Relaxed structures from a DFT study of Si(OEt)4 adsorbed on a free monolayer of h-BN

They can include metastable forms and reference structures, such as a clean host or a free molecule. Learned potentials proposed many of the starting structures, and made any amorphous part.

A slab (B25C8H20N25O4Si), relaxed in r2SCAN+rVV10 with the first atom held:
83
Lattice="12.5026 0 0 -6.2513 10.8276 0 0 0 24" pbc="T T F"
B 0 1.444 5.028
N 1.249 0.72 5.044
N 11.251 0.72 5.032
B 10.001 1.442 5.037
N -0.002 2.885 5.012
N 2.498 2.886 5.043
N 10.001 2.886 5.034
B -1.249 3.608 5.019
B 1.248 3.608 5.034
B 3.746 3.608 5.048
B 6.249 3.607 5.046
B 8.751 3.607 5.041
N -1.251 5.052 5.017
N 1.248 5.051 5.017
N 3.749 5.051 5.031
N 6.25 5.051 5.035
N 8.751 5.051 5.038
B -2.5 5.773 5.016
B 0.001 5.775 5.012
B 2.497 5.772 5.028
B 4.998 5.772 5.034
B 7.5 5.773 5.038
N -2.502 7.217 5.008
N -0.003 7.219 4.977
N 2.499 7.216 5.023
N 4.999 7.216 5.044
N 7.5 7.217 5.043
B -3.752 7.939 5.031
B -1.25 7.938 5
B 1.248 7.936 5.016
B 3.747 7.938 5.037
B 6.249 7.939 5.046
N -3.752 9.382 5.045
N -1.252 9.383 5.033
N 1.248 9.382 5.04
N 3.749 9.382 5.045
N 6.25 9.382 5.047
B -5.003 10.105 5.047
B -2.502 10.105 5.046
B -0.001 10.104 5.042
B 2.499 10.104 5.046
B 4.999 10.104 5.042
N 3.749 0.721 5.059
N 6.25 0.721 5.058
N 8.75 0.72 5.051
B 2.498 1.445 5.052
B 4.999 1.443 5.06
B 7.5 1.442 5.055
N 4.999 2.886 5.057
N 7.5 2.886 5.053
H 11.249 1.78 7.59
H 5.075 4.255 7.599
H 3.668 6.353 7.621
H -1.739 4.249 7.699
H -1.897 7.128 7.689
H 0.225 8.485 7.707
O 0.697 6.528 7.917
O 0.216 3.863 8.232
O 2.605 4.724 8.315
C 0.047 7.687 8.433
C 10.96 2.264 8.523
C -1.182 3.73 8.488
C 4.987 4.881 8.488
C 3.687 5.648 8.459
H 5.835 5.569 8.513
C -1.439 7.465 8.62
H 9.883 2.141 8.656
Si 1.084 5.157 8.689
H -1.924 8.396 8.923
H 11.474 1.759 9.343
H -1.438 4.209 9.442
H 5.037 4.234 9.366
H 3.564 6.229 9.383
H -1.622 6.717 9.394
H 0.513 7.977 9.379
O 0.868 5.479 10.277
H 0.723 3.505 10.908
H 3.127 4.146 11.016
C 1.019 4.488 11.294
C 2.442 4.444 11.81
H 0.327 4.753 12.098
H 2.743 5.425 12.18
H 2.529 3.725 12.627

A slab (B25C8H20N25O4Si), relaxed in r2SCAN+rVV10 with the first atom held:
83
Lattice="12.5026 0 0 -6.2513 10.8276 0 0 0 24" pbc="T T F"
B 0 1.444 5.028
N 8.751 0.718 5.047
N 11.252 0.718 5.029
B 10.001 1.442 5.027
N -0.002 2.884 5.01
N 2.5 2.883 5.033
N 10.001 2.883 5.022
B -1.251 3.607 5.027
B 1.248 3.605 5.042
B 3.748 3.604 5.046
B 8.753 3.607 5.049
N -1.251 5.049 5.03
N 1.25 5.05 5.033
N 3.75 5.049 5.046
B -0.002 5.769 5.044
B 2.497 5.769 5.036
N 0 7.215 5.044
N 2.5 7.215 5.039
B 1.248 7.936 5.042
B 5.001 10.103 5.049
N 1.25 0.719 5.053
N 3.75 0.718 5.077
N 6.251 0.718 5.075
B 2.499 1.442 5.052
B 5 1.44 5.074
B 7.501 1.44 5.06
N 5 2.884 5.068
N 7.501 2.884 5.062
B 6.251 3.606 5.07
N 6.251 5.049 5.075
N 8.752 5.049 5.067
B -2.498 5.769 5.065
B 5 5.771 5.062
B 7.503 5.77 5.079
N -2.501 7.214 5.078
N 5.001 7.215 5.067
N 7.501 7.214 5.086
B -3.75 7.935 5.086
B -1.251 7.934 5.067
B 3.75 7.936 5.052
B 6.252 7.936 5.076
N -3.751 9.38 5.086
N -1.25 9.38 5.081
N 1.25 9.38 5.057
N 3.75 9.38 5.054
N 6.251 9.38 5.069
B -5.001 10.103 5.07
B -2.501 10.102 5.083
B -0.001 10.102 5.07
B 2.5 10.102 5.051
H 11.11 1.709 7.607
H 8.738 2.569 7.614
H 1.716 6.622 7.617
H 3.672 4.278 7.743
H -0.11 8.358 7.653
H 2.631 1.984 7.811
O 1.168 3.38 7.931
O -0.07 5.789 8.219
O -1.463 3.667 8.254
C 10.702 2.29 8.441
C 1.005 6.7 8.446
C 9.199 2.15 8.509
C 2.327 2.775 8.502
H 8.921 1.096 8.578
C 0.455 8.104 8.55
C 3.447 3.775 8.686
Si 0.002 4.23 8.673
H 1.27 8.822 8.661
H 4.352 3.271 9.031
H 11.161 1.912 9.364
H 8.798 2.674 9.377
H 3.173 4.529 9.426
H 1.54 6.433 9.367
H -0.21 8.195 9.411
H 2.066 2.311 9.458
O 0.327 4.093 10.269
H -2.356 4.258 10.796
H -0.474 5.879 10.952
C -0.339 4.842 11.284
C -1.675 4.23 11.648
H -1.546 3.192 11.959
H 0.328 4.853 12.149
H -2.131 4.783 12.472

A slab (B25C8H20N25O4Si), relaxed in r2SCAN+rVV10 with the first atom held:
83
Lattice="12.5026 0 0 -6.2513 10.8276 0 0 0 24" pbc="T T F"
B 0 1.444 5.028
N 1.248 0.723 5.011
N 3.748 0.725 4.99
N 6.249 0.723 4.992
N 8.75 0.723 5.024
N 11.251 0.723 5.032
B 2.5 1.446 5.015
B 4.996 1.446 4.992
B 7.499 1.444 5.004
B 10.001 1.444 5.033
N -0.001 2.888 5.04
N 2.499 2.889 5.018
N 5.001 2.889 4.986
N 7.5 2.888 5.008
N 10.001 2.888 5.042
B -1.25 3.61 5.043
B 1.251 3.609 5.04
B 3.749 3.608 5.018
B 6.248 3.609 4.994
B 8.75 3.61 5.027
N -1.252 5.054 5.044
N 1.249 5.054 5.047
N 3.75 5.054 5.031
N 6.25 5.054 5.005
N 8.75 5.054 5.031
B -2.502 5.776 5.033
B 0 5.775 5.042
B 2.5 5.775 5.042
B 4.999 5.775 5.021
B 7.5 5.776 5.019
N -2.502 7.219 5.022
N -0.001 7.22 5.03
N 2.499 7.219 5.039
N 5 7.22 5.031
N 7.5 7.22 5.024
B -3.752 7.944 5.018
B -1.251 7.943 5.008
B 1.249 7.941 5.025
B 3.749 7.941 5.035
B 6.25 7.941 5.026
N -3.752 9.385 5.01
N -1.251 9.384 4.984
N 1.249 9.385 5.01
N 3.749 9.385 5.035
N 6.25 9.385 5.026
B -5 10.108 5.012
B -2.501 10.11 5.01
B -0.004 10.107 4.992
B 2.499 10.106 5.022
B 5 10.107 5.03
H 6.467 1.678 7.592
H 6.031 4.165 7.626
H -0.332 1.831 7.66
H -1.941 8.255 7.721
H 0.301 9.393 7.658
H -5.265 10.505 7.674
O -2.221 10.255 7.886
O 4.543 2.081 8.213
O 2.143 1.268 8.303
C 5.952 2.17 8.425
C -1.682 9.049 8.428
C 1.028 0.396 8.501
C 6.349 3.625 8.519
H 11.391 0.569 8.629
C -0.237 1.22 8.559
H 7.433 3.718 8.61
C -0.182 9.138 8.603
Si 3.656 0.799 8.667
H 0.218 8.18 8.944
H 6.231 1.639 9.345
H 0.073 9.898 9.344
H -0.227 1.886 9.423
H 5.884 4.098 9.385
H -2.167 8.825 9.383
H -5.095 10.653 9.43
O 3.871 0.46 10.251
H 4.185 2.403 10.906
H 1.734 1.979 10.999
C 3.802 1.446 11.28
C 2.386 1.61 11.793
H 1.997 0.656 12.15
H 4.466 1.111 12.081
H 2.361 2.325 12.618

A slab (B25C8H20N25O4Si), relaxed in r2SCAN+rVV10 with the first atom held:
83
Lattice="12.5026 0 0 -6.2513 10.8276 0 0 0 24" pbc="T T F"
B 0 1.444 5.028
N 1.251 0.721 5.043
N 3.752 0.722 5.043
N 6.253 0.722 5.024
N 8.753 0.721 4.992
N 11.253 0.722 5.011
B 2.501 1.444 5.043
B 5.002 1.444 5.026
B 7.504 1.444 5.003
B 10.001 1.446 4.998
N 0 2.887 5.031
N 2.501 2.887 5.04
N 5.002 2.887 5.011
N 7.503 2.887 4.988
N 10.003 2.887 4.986
B -1.252 3.611 5.005
B 1.25 3.609 5.033
B 3.752 3.608 5.021
B 6.254 3.609 4.993
B 8.754 3.61 4.983
N -1.249 5.053 4.979
N 1.251 5.052 5.022
N 3.751 5.052 5.015
N 6.251 5.052 4.986
N 8.752 5.053 4.958
B -2.501 5.771 4.979
B -0.001 5.773 5.004
B 2.501 5.774 5.019
B 5.003 5.774 5.001
B 7.504 5.772 4.982
N -2.5 7.217 4.996
N 0 7.218 5.015
N 2.501 7.218 5.015
N 5.002 7.218 5.006
N 7.502 7.218 4.997
B -3.75 7.939 5.005
B -1.251 7.939 5.012
B 1.251 7.94 5.016
B 3.751 7.94 5.008
B 6.252 7.939 5.009
N -3.75 9.383 5.029
N -1.25 9.384 5.03
N 1.251 9.384 5.015
N 3.751 9.383 5
N 6.252 9.383 5.021
B -5.001 10.105 5.032
B -2.5 10.105 5.035
B 0.001 10.106 5.025
B 2.501 10.107 5
B 5.002 10.106 5.01
H 6.488 2.385 7.531
H 11.226 1.874 7.636
H 4.988 4.411 7.614
H -1.4 6.346 7.64
H -3.857 6.946 7.585
H 3.676 10.538 7.568
O -2.496 4.674 7.958
O 9.292 2.15 8.294
H 4.251 3.005 8.398
C 6.4 3.011 8.424
O 7.448 3.984 8.412
C -2.106 5.979 8.39
C 10.433 0.049 8.473
C 10.581 1.551 8.461
C 5.07 3.725 8.458
C -3.287 6.917 8.515
H 5.162 10.397 8.519
H -2.942 7.929 8.742
Si 9.006 3.683 8.756
H 6.506 2.351 9.294
H -1.577 5.897 9.344
H 8.545 6.596 9.315
H 3.595 10.552 9.334
H 11.036 1.902 9.396
H 4.963 4.301 9.378
O 9.318 3.929 10.341
H 8.285 1.454 10.844
H 7.411 3.795 11.133
C 8.444 3.538 11.395
C 8.568 2.06 11.707
H 9.596 1.813 11.974
H 8.719 4.135 12.268
H 7.919 1.792 12.543

The free adsorbate (C8H20O4Si), relaxed in r2SCAN+rVV10:
33
C8H20O4Si
Si 0.079 -0.006 -0.403
C -2.616 -2.83 -0.971
C -2.169 -1.417 -0.678
O -0.749 -1.35 -0.781
H -2.172 -3.526 -0.259
H -2.307 -3.123 -1.975
H -3.702 -2.907 -0.903
H -2.484 -1.115 0.33
H -2.619 -0.715 -1.389
C 3.975 -0.169 -0.995
C 2.672 0.532 -0.693
O 1.616 -0.428 -0.709
H 4.8 0.545 -0.995
H 4.18 -0.937 -0.247
H 3.929 -0.649 -1.973
H 2.716 1.017 0.291
H 2.467 1.308 -1.437
C -2.412 2.388 -0.642
C -0.914 2.504 -0.821
O -0.35 1.281 -1.291
H -2.886 2.082 -1.575
H -2.648 1.654 0.13
H -2.833 3.349 -0.34
H -0.674 3.262 -1.57
H -0.44 2.793 0.121
C 1.414 -0.465 2.757
C -0.009 -0.475 2.242
O -0.175 0.432 1.151
H 1.705 0.544 3.051
H 1.506 -1.118 3.628
H 2.103 -0.818 1.989
H -0.297 -1.486 1.932
H -0.703 -0.156 3.024
